Relaxed structures from a DFT study of an O vacancy near the interface of Si4O5N2 on Si(001)

They can include metastable forms and reference structures, such as a clean host or a free molecule. Learned potentials proposed many of the starting structures, and made any amorphous part.

A reaction's end (H8N22O54Si154), relaxed in r2SCAN under constraints:
238
Lattice="11.5491 0 0 0 11.5491 0 -0.5436 -0.5228 28.8671" pbc="T T T"
O 10.909 7.357 0.173
O 3.297 11.33 0.316
O 0.39 11.36 0.298
Si 10.295 11.429 0.498
Si 2.201 3.578 0.647
Si 9.301 3.88 0.596
O 5.142 6.048 0.58
Si 4.565 7.561 0.629
Si 4.941 11.274 0.614
Si 5.213 3.312 0.835
Si 9.461 7.479 1.013
Si 2.269 7.602 1.014
Si 1.841 11.363 1.115
Si 9.558 1.805 1.806
O 5.575 8.103 1.788
Si 5.468 5.27 2.032
Si 1.785 5.539 2.018
Si 9.542 9.603 1.973
Si 5.485 1.474 2.128
Si 1.833 1.841 2.22
Si 9.361 5.549 2.246
Si 5.534 9.682 2.272
Si 1.811 9.435 2.376
Si 7.581 1.73 3.261
Si 11.351 1.865 3.406
Si 7.375 5.629 3.428
Si 11.397 5.57 3.428
Si 7.605 9.667 3.396
Si 3.642 5.572 3.5
Si 11.334 9.463 3.516
Si 3.692 1.732 3.621
Si 3.688 9.569 3.727
Si 7.489 3.66 4.731
Si 7.488 7.626 4.714
Si 7.577 -0.053 4.822
Si 11.35 7.505 4.814
Si 11.36 11.455 4.782
Si 3.695 3.693 4.907
Si 11.373 3.708 4.855
Si 3.693 7.52 4.871
Si 3.639 11.451 5.04
Si 9.402 7.535 6.138
Si 1.667 -0.114 6.248
Si 9.474 -0.105 6.192
Si 1.742 3.684 6.231
Si 5.637 3.673 6.213
Si 9.409 3.702 6.159
Si 1.731 7.536 6.186
Si 5.631 7.56 6.189
Si 5.651 11.429 6.219
Si 9.414 5.628 7.539
Si 1.705 9.475 7.534
Si 9.44 9.479 7.511
Si 1.721 1.78 7.608
Si 5.619 1.767 7.591
Si 9.45 1.793 7.568
Si 1.741 5.627 7.574
Si 5.643 5.625 7.551
Si 5.61 9.484 7.553
Si 3.675 1.747 8.92
Si 7.532 1.753 8.94
Si 3.693 5.627 8.914
Si 7.529 5.623 8.948
Si 11.351 5.625 8.923
Si 3.643 9.491 8.871
Si 7.533 9.485 8.909
Si 11.354 9.48 8.903
Si 11.362 1.774 8.955
Si -0.177 -0.168 10.31
Si 3.654 -0.176 10.283
Si 7.52 -0.166 10.319
Si -0.177 3.688 10.292
Si 3.681 3.67 10.258
Si 7.518 3.671 10.274
Si -0.176 7.579 10.271
Si 3.657 7.589 10.254
Si 7.528 7.575 10.279
Si 1.769 3.644 11.633
Si 9.434 3.63 11.614
Si 5.594 3.67 11.627
Si 5.58 7.645 11.61
Si 9.46 7.594 11.627
Si 1.76 -0.185 11.688
Si 5.56 -0.174 11.661
Si 9.453 -0.168 11.68
Si 1.744 7.548 11.655
Si 9.475 5.598 12.838
Si 5.536 5.678 12.847
Si 5.555 1.742 13.016
Si 1.754 5.57 12.959
Si 1.746 1.74 13.059
Si 9.444 1.745 13.054
Si 1.798 9.448 13.084
Si 5.614 9.508 13.11
Si 9.446 9.48 13.074
Si 7.514 5.756 14.045
Si -0.218 5.413 14.24
Si 3.692 5.645 14.307
Si -0.18 1.687 14.441
Si 7.476 1.702 14.371
Si 3.669 1.788 14.445
Si -0.159 9.404 14.405
Si 3.713 9.438 14.527
Si 7.555 9.605 14.516
Si 7.328 3.831 15.279
Si -0.137 7.336 15.516
Si 7.525 7.528 15.597
Si -0.181 -0.251 15.821
Si 3.735 -0.129 15.826
Si -0.262 3.59 15.832
Si 3.609 3.784 15.756
Si 3.733 7.445 15.864
Si 7.626 -0.03 16.05
Si 9.066 3.815 16.742
Si 5.629 4.41 16.8
Si 9.482 7.042 16.773
Si 5.773 6.764 16.948
Si 1.678 6.865 16.909
Si 1.751 0.117 17.051
H 1.739 1.615 17.09
Si 1.697 4.344 17.079
Si 5.592 -0.073 17.309
N 9.267 5.385 17.406
Si 9.677 -0.069 17.487
O 8.32 2.706 17.777
O 1.366 7.898 18.165
O 5.388 10.07 18.2
O 6.061 3.914 18.342
N 5.668 1.301 18.439
N 9.773 7.577 18.413
O 9.422 10.157 18.385
O 6.258 6.926 18.514
O 10.235 1.005 18.625
Si 6.918 2.557 18.611
O 1.959 3.659 18.558
Si 9.679 5.953 18.944
Si 1.86 -0.13 19.391
Si 9.372 8.897 19.395
O 11.085 5.339 19.469
O 3.456 8.595 19.529
Si 4.45 9.887 19.539
N 3.581 -0.159 19.616
Si 1.845 8.3 19.649
Si 4.553 1.269 19.8
Si 7.119 7.028 19.886
N 1.064 1.404 19.971
Si 1.92 2.959 20.029
N 7.782 8.626 19.992
Si 10.896 1.198 20.118
O 7.421 2.292 20.118
N 8.466 5.888 20.127
N 1.253 9.914 20.122
O 1.448 6.915 20.517
N 3.493 2.476 20.562
O 10.335 9.016 20.713
O 7.575 -0.331 20.797
Si 0.452 5.605 20.787
O 5.421 9.668 20.814
O 10.166 2.396 20.941
H 6.137 6.804 20.948
O 10.707 -0.115 21.042
O 1.296 4.19 20.987
Si 7.028 9.714 21.055
Si 7.062 1.153 21.241
Si -0.02 10.036 21.296
N 5.384 1.125 21.353
Si 9.012 5.613 21.724
N 10.765 5.841 22.035
H 2.93 0.497 22.12
Si 3.899 1.595 22.082
O 8.649 4.118 22.215
Si 9.263 2.626 22.286
O 0.598 8.597 22.262
O 7.998 1.616 22.476
O 8.113 6.661 22.578
O 7.344 9.245 22.59
H 1.418 8.809 22.735
H -0.047 8.264 22.987
Si 7.235 7.8 23.312
O 5.642 7.429 23.356
O 3.965 2.09 23.637
O 10.174 2.447 23.596
Si 10.944 6.067 23.739
H 1.323 4.75 23.755
Si 0.992 11.052 24.004
O 10.767 7.7 24.098
N 0.865 5.443 24.334
O 3.224 8.127 24.284
O 2.527 -0.005 24.438
H 7.094 4.355 24.385
O 9.631 5.498 24.49
Si 4.702 7.536 24.671
O 0.086 0.631 24.794
Si 3.591 1.103 24.926
N 7.825 7.757 24.922
Si 10.473 1.713 25.001
N 0.866 9.513 24.966
N 7.103 4.972 25.185
Si 8.376 6.1 25.336
Si 10.917 8.807 25.35
O 4.936 0.347 25.43
O 4.594 6.058 25.371
O 9.776 9.939 25.408
Si 2.183 8.574 25.485
O 9.181 0.953 25.625
N 5.359 8.649 25.803
O 10.892 2.884 26.022
Si 1.364 5.602 25.989
Si 7.043 8.855 26.028
N 7.262 10.575 26.017
O 3.039 2.035 26.13
Si 5.727 5.179 26.175
O 1.806 7.145 26.168
Si 8.889 11.037 26.24
O 2.504 4.553 26.447
O 2.938 9.447 26.601
Si 5.933 -0.045 26.657
O 10.897 7.978 26.727
N 5.11 3.709 26.812
Si 3.415 3.339 27.036
N 0.015 5.325 27.025
N 8.879 6.206 26.953
Si 4.422 9.142 27.147
O 6.501 1.318 27.33
Si -0.398 3.689 27.384
O 6.292 6.079 27.416
Si 10.464 6.574 27.439
O 7.438 8.417 27.549
O 9.223 11 27.83
Si 6.1 2.784 27.936
N 5.085 10.564 27.868
Si 7.623 6.837 27.955
O 0.749 2.879 28.171
O 4.314 7.918 28.184
O 7.473 3.471 28.449
O 9.946 3.708 28.431
H 1.214 7.324 28.522
N 3.205 3.011 28.744

A reaction's end (H8N22O54Si154), relaxed in r2SCAN:
238
Lattice="11.5491 0 0 0 11.5491 0 -0.5436 -0.5228 28.8671" pbc="T T T"
O 10.955 7.314 0.103
O 3.315 11.323 0.315
O 0.416 11.355 0.288
Si 9.345 3.818 0.485
Si 10.321 11.416 0.489
O 5.162 6.036 0.581
Si 4.584 7.547 0.639
Si 4.958 11.263 0.612
Si 2.19 3.582 0.68
Si 5.185 3.29 0.839
Si 9.525 7.459 0.975
Si 2.288 7.594 1.013
Si 1.86 11.359 1.116
Si 9.584 1.791 1.789
O 5.581 8.086 1.811
Si 5.496 5.249 2.025
Si 1.814 5.542 2.041
Si 9.583 9.58 1.953
Si 5.491 1.46 2.136
Si 1.851 1.831 2.238
Si 9.446 5.503 2.161
Si 5.556 9.673 2.271
Si 1.834 9.431 2.375
Si 7.6 1.724 3.247
Si 11.363 1.858 3.408
Si 7.444 5.597 3.367
Si 11.423 5.563 3.43
Si 7.639 9.65 3.377
Si 3.679 5.569 3.506
Si 11.357 9.459 3.516
Si 3.707 1.722 3.638
Si 3.709 9.568 3.73
Si 7.515 3.655 4.715
Si 7.523 7.599 4.681
Si 7.597 -0.066 4.806
Si 11.364 7.501 4.815
Si 11.371 11.451 4.786
Si 3.712 3.691 4.914
Si 11.388 3.703 4.857
Si 3.713 7.518 4.873
Si 3.651 11.443 5.053
Si 9.414 7.534 6.136
Si 9.482 -0.105 6.193
Si 1.755 3.685 6.235
Si 5.66 3.676 6.207
Si 9.422 3.702 6.16
Si 1.746 7.535 6.186
Si 5.662 7.551 6.173
Si 5.672 11.426 6.216
Si 1.675 -0.114 6.256
Si 9.42 5.63 7.542
Si 1.711 9.474 7.538
Si 5.628 9.479 7.545
Si 9.444 9.48 7.513
Si 1.728 1.783 7.613
Si 5.634 1.769 7.588
Si 9.455 1.795 7.572
Si 1.748 5.629 7.58
Si 5.655 5.627 7.551
Si 3.685 1.756 8.92
Si 7.537 1.762 8.948
Si 3.701 5.634 8.917
Si 11.354 5.633 8.929
Si 3.655 9.494 8.868
Si 7.538 9.491 8.916
Si 11.357 9.485 8.907
Si 11.366 1.782 8.96
Si 7.534 5.63 8.956
Si -0.18 -0.16 10.315
Si 3.658 -0.167 10.283
Si 7.518 -0.157 10.327
Si -0.181 3.697 10.299
Si 3.682 3.679 10.264
Si 7.515 3.682 10.288
Si -0.18 7.588 10.278
Si 3.658 7.598 10.258
Si 7.526 7.584 10.289
Si 9.431 3.644 11.628
Si 1.765 3.66 11.641
Si 5.587 3.685 11.644
Si 9.456 7.608 11.638
Si 5.575 7.661 11.621
Si 1.759 -0.17 11.689
Si 5.556 -0.158 11.671
Si 9.45 -0.153 11.69
Si 1.741 7.563 11.66
Si 9.468 5.616 12.853
Si 5.522 5.697 12.863
Si 5.543 1.756 13.035
Si 1.742 5.589 12.969
Si 1.734 1.756 13.066
Si 9.432 1.759 13.07
Si 1.791 9.466 13.089
Si 5.601 9.527 13.123
Si 9.436 9.498 13.086
Si 7.503 5.772 14.056
Si -0.227 5.44 14.261
Si 3.673 5.677 14.324
Si 7.463 1.721 14.395
Si -0.167 9.426 14.412
Si -0.193 1.709 14.456
Si 3.649 1.81 14.46
Si 3.696 9.464 14.543
Si 7.54 9.629 14.528
Si 7.306 3.854 15.299
Si -0.149 7.368 15.539
Si 7.505 7.55 15.6
Si -0.203 -0.235 15.833
Si 3.701 -0.103 15.849
Si -0.287 3.614 15.85
Si 3.583 3.812 15.764
Si 3.704 7.478 15.892
Si 7.597 -0.012 16.08
Si 9.038 3.851 16.768
Si 5.598 4.441 16.811
Si 9.46 7.086 16.785
Si 5.752 6.795 16.955
Si 1.649 6.896 16.956
Si 1.715 0.13 17.087
H 1.705 1.629 17.133
Si 1.671 4.376 17.086
Si 5.551 -0.043 17.338
N 9.259 5.427 17.415
Si 9.658 -0.039 17.501
O 8.278 2.756 17.811
O 5.318 10.105 18.231
O 1.317 7.88 18.251
O 6.011 3.947 18.358
N 9.746 7.63 18.426
N 5.622 1.331 18.47
O 6.246 6.969 18.516
O 9.44 10.224 18.464
O 10.225 1.095 18.578
Si 6.871 2.595 18.636
O 1.939 3.692 18.563
Si 9.674 6.002 18.95
Si 1.804 -0.08 19.442
O 11.11 5.431 19.448
Si 9.363 8.935 19.439
O 3.369 8.661 19.602
Si 4.394 9.929 19.577
N 3.527 -0.114 19.673
Si 1.754 8.366 19.722
Si 4.511 1.312 19.836
Si 7.108 7.056 19.889
N 1.023 1.472 19.999
Si 1.899 3.025 20.045
N 7.765 8.66 20.014
Si 10.842 1.301 20.088
O 7.359 2.326 20.147
N 8.452 5.911 20.121
N 1.181 9.972 20.229
N 3.472 2.546 20.582
O 1.329 7.075 20.698
O 7.511 -0.301 20.813
Si 0.41 5.674 20.815
O 10.327 9.03 20.778
O 5.381 9.681 20.835
O 10.114 2.506 20.904
H 6.12 6.823 20.943
O 10.582 -0.004 20.997
O 1.298 4.28 20.986
Si 6.99 9.738 21.075
Si 7.014 1.183 21.27
N 5.33 1.159 21.396
Si -0.174 10.176 21.403
Si 8.977 5.624 21.725
H 2.262 9.798 21.801
N 10.712 5.83 22.015
H 2.797 0.669 22.139
Si 3.855 1.677 22.118
O 8.572 4.145 22.232
Si 9.23 2.671 22.28
O 7.985 1.635 22.482
O 8.086 6.687 22.561
O 7.305 9.271 22.609
O 2.557 9.934 22.722
H 2.945 9.112 23.108
Si 7.228 7.816 23.318
O 5.638 7.421 23.366
O 10.167 2.49 23.57
O 3.95 2.107 23.689
H 1.27 4.777 23.683
Si 10.931 6.15 23.693
Si 1.11 10.789 23.861
O 10.721 7.742 23.979
O 0.003 0.411 24.29
N 0.856 5.485 24.277
O 3.248 8.045 24.327
H 7.079 4.351 24.369
O 2.437 0.049 24.485
O 9.64 5.519 24.465
Si 4.744 7.493 24.71
Si 10.59 1.583 24.841
N 7.82 7.75 24.922
N 0.899 9.418 24.929
Si 3.569 1.081 24.952
N 7.109 4.95 25.182
Si 10.911 8.744 25.249
Si 8.379 6.088 25.315
O 4.923 0.301 25.413
O 4.613 6.026 25.401
O 9.793 9.886 25.428
Si 2.177 8.475 25.523
O 9.313 0.9 25.587
N 5.377 8.64 25.816
O -0.325 2.639 25.907
Si 1.345 5.531 25.937
Si 7.064 8.855 26.033
N 7.289 10.577 26.012
O 3.068 1.968 26.205
Si 5.75 5.149 26.197
O 1.837 7.051 26.21
Si 8.933 11.015 26.228
O 2.483 4.473 26.381
Si 5.942 -0.056 26.64
O 10.938 7.867 26.612
O 2.934 9.381 26.612
N 5.106 3.693 26.827
N -0.015 5.202 26.948
N 8.874 6.174 26.933
Si 3.413 3.317 27.045
Si 4.431 9.127 27.155
O 6.508 1.315 27.307
Si -0.374 3.534 27.258
O 6.309 6.062 27.428
Si 10.479 6.496 27.369
O 7.462 8.407 27.55
O 9.241 11 27.826
Si 6.074 2.756 27.95
Si 7.647 6.823 27.948
N 5.09 10.559 27.859
O 9.808 3.441 28.09
O 4.352 7.912 28.203
O 0.689 2.851 28.255
O 7.395 3.478 28.536
H 1.23 7.299 28.52
N 3.18 3.028 28.756

A reaction's end (H8N22O54Si154), relaxed in r2SCAN:
238
Lattice="11.5491 0 0 0 11.5491 0 -0.5436 -0.5228 28.8671" pbc="T T T"
O 10.895 7.302 0.116
O 0.378 11.345 0.289
O 3.276 11.305 0.311
Si 9.278 3.815 0.516
Si 10.283 11.4 0.492
O 5.106 6.017 0.571
Si 4.538 7.533 0.634
Si 4.92 11.243 0.609
Si 2.169 3.555 0.672
Si 5.147 3.267 0.811
Si 9.463 7.444 0.982
Si 2.247 7.583 1.022
Si 1.824 11.346 1.117
Si 9.552 1.78 1.795
O 5.561 8.075 1.783
Si 5.45 5.228 2.012
Si 1.788 5.523 2.037
Si 9.546 9.569 1.96
Si 5.466 1.448 2.124
Si 1.828 1.817 2.241
Si 9.387 5.498 2.184
Si 5.529 9.657 2.264
Si 1.803 9.422 2.382
Si 7.572 1.717 3.251
Si 11.339 1.854 3.41
Si 7.391 5.593 3.381
Si 11.391 5.552 3.425
Si 7.606 9.646 3.383
Si 3.651 5.56 3.508
Si 11.327 9.453 3.521
Si 3.691 1.716 3.635
Si 3.688 9.561 3.729
Si 7.493 3.651 4.723
Si 7.497 7.597 4.69
Si 7.578 -0.068 4.813
Si 11.348 7.494 4.814
Si 11.355 11.448 4.79
Si 3.699 3.684 4.917
Si 11.371 3.699 4.86
Si 3.7 7.513 4.874
Si 3.644 11.439 5.054
Si 9.401 7.534 6.138
Si 9.47 -0.101 6.199
Si 1.744 3.687 6.237
Si 5.646 3.677 6.218
Si 9.408 3.705 6.165
Si 1.735 7.537 6.186
Si 5.645 7.557 6.184
Si 5.66 11.431 6.229
Si 1.668 -0.111 6.257
Si 9.419 5.635 7.546
Si 1.712 9.479 7.54
Si 9.444 9.483 7.516
Si 1.73 1.788 7.618
Si 5.634 1.776 7.604
Si 9.453 1.801 7.58
Si 1.75 5.635 7.581
Si 5.653 5.633 7.559
Si 5.626 9.485 7.558
Si 3.686 1.769 8.934
Si 3.703 5.646 8.925
Si 11.361 5.647 8.93
Si 3.655 9.506 8.877
Si 7.544 9.501 8.925
Si 11.362 9.495 8.91
Si 7.543 1.776 8.965
Si 11.37 1.793 8.966
Si 7.538 5.643 8.962
Si 3.67 -0.155 10.294
Si -0.163 -0.148 10.32
Si 7.535 -0.147 10.339
Si -0.162 3.715 10.302
Si 3.695 3.696 10.279
Si 7.534 3.703 10.302
Si -0.162 7.601 10.284
Si 3.67 7.611 10.268
Si 7.542 7.595 10.299
Si 9.461 3.679 11.638
Si 9.478 7.627 11.647
Si 5.593 7.678 11.629
Si 1.776 -0.153 11.702
Si 5.573 -0.142 11.681
Si 9.474 -0.137 11.699
Si 1.779 3.685 11.654
Si 5.607 3.712 11.658
Si 1.759 7.582 11.673
Si 9.511 5.647 12.879
Si 5.549 5.724 12.886
Si 5.575 1.778 13.039
Si 1.772 5.614 12.989
Si 1.761 1.778 13.074
Si 9.473 1.789 13.063
Si 1.817 9.485 13.105
Si 5.627 9.542 13.133
Si 9.472 9.513 13.098
Si 7.54 5.811 14.07
Si -0.182 5.492 14.302
Si 7.513 1.758 14.38
Si 3.7 5.709 14.352
Si -0.133 9.442 14.438
Si -0.163 1.737 14.466
Si 3.683 1.844 14.461
Si 7.576 9.654 14.53
Si 3.728 9.48 14.557
Si 7.352 3.884 15.298
Si -0.077 7.408 15.615
Si 7.558 7.587 15.622
Si -0.163 -0.207 15.843
Si 3.749 -0.072 15.836
Si 3.63 3.837 15.786
Si -0.23 3.645 15.859
Si 3.722 7.505 15.931
Si 7.676 0.03 16.056
Si 9.098 3.883 16.752
Si 5.656 4.476 16.823
Si 9.514 7.121 16.822
Si 5.789 6.834 16.95
Si 1.766 0.153 17.073
H 1.751 1.652 17.126
Si 1.723 4.404 17.113
Si 1.7 6.926 17.087
Si 5.64 0.042 17.273
N 9.291 5.454 17.412
Si 9.714 -0.048 17.536
O 8.355 2.785 17.802
O 5.513 10.186 18.173
N 5.685 1.405 18.418
O 6.103 4.004 18.373
O 6.279 7.022 18.512
N 9.813 7.618 18.481
O 1.403 7.774 18.453
O 9.509 10.204 18.49
O 10.246 1.071 18.643
Si 6.949 2.637 18.623
O 1.986 3.702 18.584
Si 9.7 5.981 18.965
O 3.476 8.739 19.284
Si 1.869 -0.097 19.413
Si 4.491 9.979 19.425
O 11.099 5.345 19.474
Si 9.452 8.93 19.491
N 3.612 -0.082 19.557
Si 4.567 1.347 19.773
Si 7.144 7.062 19.881
Si 1.968 8.337 19.918
N 1.074 1.454 19.991
N 7.843 8.644 20.048
Si 10.903 1.29 20.13
O 7.442 2.309 20.124
Si 1.924 3.007 20.051
N 8.451 5.888 20.113
N 1.258 9.985 20.196
N 3.499 2.521 20.577
O 7.555 -0.327 20.797
Si 0.403 5.618 20.837
O 1.313 6.987 20.772
O 10.413 9.058 20.842
O 5.401 9.66 20.757
O 10.163 2.489 20.947
H 6.138 6.846 20.924
O 1.289 4.217 21.016
O 10.7 0.007 21.098
Si 7.015 9.721 21.058
Si 7.063 1.165 21.232
N 5.386 1.153 21.334
Si -0.015 10.183 21.366
H 3.933 8.73 21.629
Si 8.951 5.596 21.721
O 2.989 8.498 21.656
H 2.938 0.462 22.039
N 10.678 5.786 22.026
Si 3.888 1.582 22.053
O 8.534 4.116 22.22
Si 9.227 2.66 22.282
O 8.006 1.597 22.471
H 2.809 8.063 22.507
O 8.048 6.658 22.558
O 7.25 9.25 22.606
O 5.581 7.409 23.348
Si 7.182 7.787 23.306
O 3.906 2.011 23.627
O 10.121 2.508 23.61
H 1.181 4.701 23.713
Si 10.889 6.119 23.696
Si 0.945 10.828 23.927
O 10.689 7.714 23.996
O 2.44 -0.101 24.302
N 0.814 5.457 24.279
O 3.19 8.03 24.297
O -0.046 0.468 24.426
H 7.042 4.326 24.356
O 9.595 5.496 24.471
Si 4.683 7.475 24.696
Si 3.512 0.994 24.879
Si 10.483 1.625 24.907
N 7.766 7.721 24.915
N 0.827 9.423 24.946
N 7.062 4.923 25.171
Si 8.331 6.061 25.314
Si 10.846 8.722 25.263
O 4.849 0.225 25.39
O 4.562 6 25.378
O 9.741 9.885 25.409
Si 2.13 8.477 25.487
O 9.213 0.9 25.611
N 5.319 8.612 25.806
Si 1.304 5.521 25.936
O -0.441 2.675 25.962
Si 7.005 8.819 26.027
N 7.232 10.541 26.006
O 2.982 1.913 26.108
Si 5.693 5.115 26.175
O 1.779 7.052 26.181
Si 8.868 10.993 26.233
O 2.427 4.435 26.363
Si 5.879 -0.096 26.623
O 10.868 7.874 26.638
O 2.886 9.38 26.58
N 5.047 3.646 26.783
N 8.825 6.155 26.934
Si 3.352 3.251 26.99
N -0.045 5.217 26.971
Si 4.372 9.103 27.144
O 6.44 1.283 27.268
Si -0.422 3.565 27.31
O 6.254 6.018 27.416
Si 10.425 6.491 27.384
O 7.394 8.371 27.545
O 9.196 10.966 27.825
Si 6.027 2.726 27.92
Si 7.586 6.788 27.947
N 5.038 10.529 27.85
O 9.786 3.515 28.175
O 4.279 7.884 28.182
O 0.649 2.835 28.259
O 7.362 3.429 28.498
H 1.188 7.291 28.528
N 3.142 2.965 28.709

A reaction's end (H8N22O54Si154), relaxed in r2SCAN:
238
Lattice="11.5491 0 0 0 11.5491 0 -0.5436 -0.5228 28.8671" pbc="T T T"
O 10.915 7.299 0.143
O 3.277 11.321 0.312
O 0.367 11.363 0.299
Si 9.296 3.837 0.537
Si 10.275 11.445 0.534
O 5.124 6.03 0.572
Si 4.554 7.545 0.627
Si 4.922 11.254 0.605
Si 2.186 3.558 0.664
Si 5.173 3.284 0.817
Si 9.474 7.458 0.99
Si 2.26 7.59 1.012
Si 1.822 11.356 1.115
Si 9.557 1.809 1.834
O 5.565 8.086 1.787
Si 5.459 5.244 2.017
Si 1.789 5.529 2.026
Si 9.544 9.584 1.966
Si 5.472 1.458 2.124
Si 1.831 1.826 2.24
Si 9.385 5.517 2.201
Si 5.527 9.667 2.264
Si 1.802 9.426 2.374
Si 7.569 1.727 3.264
Si 11.35 1.869 3.426
Si 7.389 5.604 3.393
Si 11.396 5.562 3.426
Si 7.603 9.653 3.386
Si 3.648 5.565 3.503
Si 11.329 9.46 3.52
Si 3.693 1.721 3.633
Si 3.683 9.565 3.725
Si 7.487 3.658 4.731
Si 7.492 7.606 4.697
Si 7.575 -0.064 4.817
Si 11.347 7.501 4.815
Si 11.356 11.452 4.791
Si 3.696 3.689 4.914
Si 11.374 3.713 4.869
Si 3.693 7.516 4.872
Si 3.639 11.442 5.05
Si 9.398 7.536 6.139
Si 9.468 -0.102 6.198
Si 1.744 3.691 6.241
Si 5.639 3.68 6.218
Si 9.405 3.707 6.166
Si 1.73 7.538 6.188
Si 5.637 7.558 6.184
Si 5.654 11.429 6.226
Si 1.666 -0.112 6.257
Si 9.411 5.634 7.548
Si 1.705 9.478 7.54
Si 9.437 9.482 7.516
Si 1.722 1.786 7.616
Si 5.623 1.773 7.598
Si 9.447 1.8 7.577
Si 1.743 5.635 7.585
Si 5.643 5.632 7.559
Si 5.616 9.484 7.557
Si 3.677 1.761 8.928
Si 3.695 5.641 8.926
Si 11.35 5.638 8.932
Si 3.646 9.501 8.877
Si 7.534 9.496 8.922
Si 11.353 9.49 8.91
Si 7.531 1.768 8.956
Si 11.361 1.786 8.963
Si 7.527 5.636 8.962
Si -0.177 -0.154 10.319
Si 3.658 -0.161 10.291
Si 7.52 -0.151 10.334
Si -0.177 3.702 10.303
Si 3.683 3.685 10.271
Si 7.517 3.69 10.295
Si -0.176 7.593 10.282
Si 3.659 7.605 10.265
Si 7.528 7.59 10.295
Si 1.769 3.668 11.647
Si 9.438 3.652 11.634
Si 9.463 7.614 11.642
Si 5.579 7.67 11.626
Si 1.763 -0.163 11.696
Si 5.56 -0.15 11.678
Si 9.456 -0.145 11.695
Si 5.59 3.694 11.651
Si 1.746 7.57 11.667
Si 9.485 5.624 12.86
Si 5.53 5.708 12.87
Si 5.555 1.765 13.041
Si 1.756 5.597 12.976
Si 1.747 1.764 13.071
Si 9.447 1.768 13.075
Si 1.803 9.473 13.095
Si 5.611 9.534 13.129
Si 9.45 9.504 13.088
Si 7.516 5.781 14.055
Si -0.207 5.454 14.271
Si 3.686 5.691 14.336
Si 7.48 1.728 14.398
Si -0.152 9.436 14.418
Si -0.174 1.719 14.461
Si 3.663 1.82 14.468
Si 7.558 9.633 14.528
Si 3.709 9.472 14.55
Si 7.33 3.864 15.3
Si -0.121 7.382 15.551
Si 7.527 7.556 15.602
Si -0.171 -0.224 15.836
Si 3.607 3.824 15.773
Si 3.719 -0.095 15.854
Si -0.251 3.625 15.855
Si 3.716 7.491 15.909
Si 7.629 -0.01 16.077
Si 9.076 3.862 16.755
Si 5.628 4.448 16.819
Si 9.486 7.092 16.785
Si 5.774 6.805 16.954
Si 1.665 6.927 16.995
Si 1.741 0.139 17.103
H 1.731 1.639 17.136
Si 1.704 4.404 17.1
Si 5.583 -0.044 17.324
N 9.297 5.432 17.415
Si 9.696 -0.031 17.505
O 8.32 2.76 17.792
O 5.362 10.108 18.227
O 1.328 7.894 18.296
N 5.665 1.34 18.447
O 6.057 3.952 18.365
N 9.785 7.632 18.424
O 6.284 6.981 18.511
O 9.483 10.236 18.476
O 10.262 1.111 18.577
Si 6.918 2.595 18.618
O 1.996 3.729 18.577
Si 9.717 6.004 18.95
Si 9.434 8.939 19.441
Si 1.838 -0.077 19.464
O 11.146 5.438 19.468
N 3.571 -0.1 19.64
O 3.391 8.675 19.582
Si 4.415 9.934 19.562
Si 4.553 1.32 19.806
Si 1.775 8.405 19.769
Si 7.153 7.053 19.877
N 1.077 1.506 19.987
N 7.827 8.651 20.013
Si 10.907 1.34 20.067
O 7.431 2.297 20.119
Si 1.947 3.051 20.053
N 8.487 5.905 20.115
N 1.201 10.008 20.244
N 3.514 2.538 20.586
O 1.35 7.096 20.731
O 7.57 -0.336 20.834
Si 0.443 5.695 20.837
O 10.424 9.029 20.756
O 5.408 9.677 20.819
O 10.173 2.537 20.897
H 6.16 6.835 20.93
O 10.676 0.048 20.997
O 1.336 4.298 21.002
Si 7.007 9.71 21.047
Si 7.063 1.164 21.238
N 5.388 1.154 21.363
Si -0.127 10.212 21.446
Si 8.995 5.616 21.721
N 10.722 5.843 22.031
H 2.915 0.526 22.076
Si 3.893 1.617 22.083
O 8.584 4.131 22.218
Si 9.271 2.676 22.259
O 8.063 1.586 22.446
O 8.078 6.659 22.559
O 7.323 9.223 22.594
H 9.415 -0.393 22.767
H 9.108 9.661 22.848
O 9.835 10.301 22.941
O 5.606 7.4 23.343
Si 7.19 7.76 23.317
O 10.17 2.472 23.574
O 3.934 2.051 23.652
H 1.252 4.78 23.697
Si 10.915 6.152 23.718
Si 0.993 10.852 23.92
O 10.684 7.738 24.051
O 2.491 -0.086 24.321
N 0.829 5.476 24.298
O 3.217 8.077 24.28
H 7.073 4.342 24.368
O 0.024 0.499 24.476
O 9.618 5.5 24.464
Si 4.684 7.503 24.674
Si 3.544 1.016 24.896
Si 10.518 1.632 24.912
N 7.796 7.736 24.914
N 0.851 9.448 24.951
N 7.09 4.944 25.179
Si 8.365 6.075 25.322
Si 10.892 8.745 25.324
O 4.889 0.256 25.394
O 4.586 6.027 25.374
Si 2.168 8.498 25.465
O 9.239 0.892 25.587
O 9.773 9.86 25.616
N 5.348 8.627 25.798
Si 1.34 5.546 25.948
O -0.468 2.716 25.963
Si 7.03 8.837 26.027
N 7.254 10.562 26.017
O 3.012 1.928 26.128
Si 5.713 5.144 26.174
O 1.834 7.07 26.178
Si 8.879 11.025 26.295
O 2.459 4.452 26.366
Si 5.9 -0.079 26.635
O 2.909 9.397 26.58
O 10.957 7.864 26.678
N 5.075 3.671 26.79
N 8.866 6.179 26.938
Si 3.381 3.272 26.999
N -0.004 5.229 26.991
Si 4.394 9.115 27.134
O 6.46 1.3 27.283
Si -0.396 3.583 27.323
O 6.285 6.04 27.417
Si 10.466 6.499 27.409
O 7.426 8.391 27.545
O 9.142 -0.452 27.896
Si 6.054 2.749 27.923
Si 7.617 6.809 27.945
N 5.053 10.543 27.854
O 0.687 2.821 28.235
O 9.839 3.551 28.231
O 4.307 7.899 28.18
O 7.4 3.444 28.489
H 1.204 7.301 28.519
N 3.168 2.984 28.718
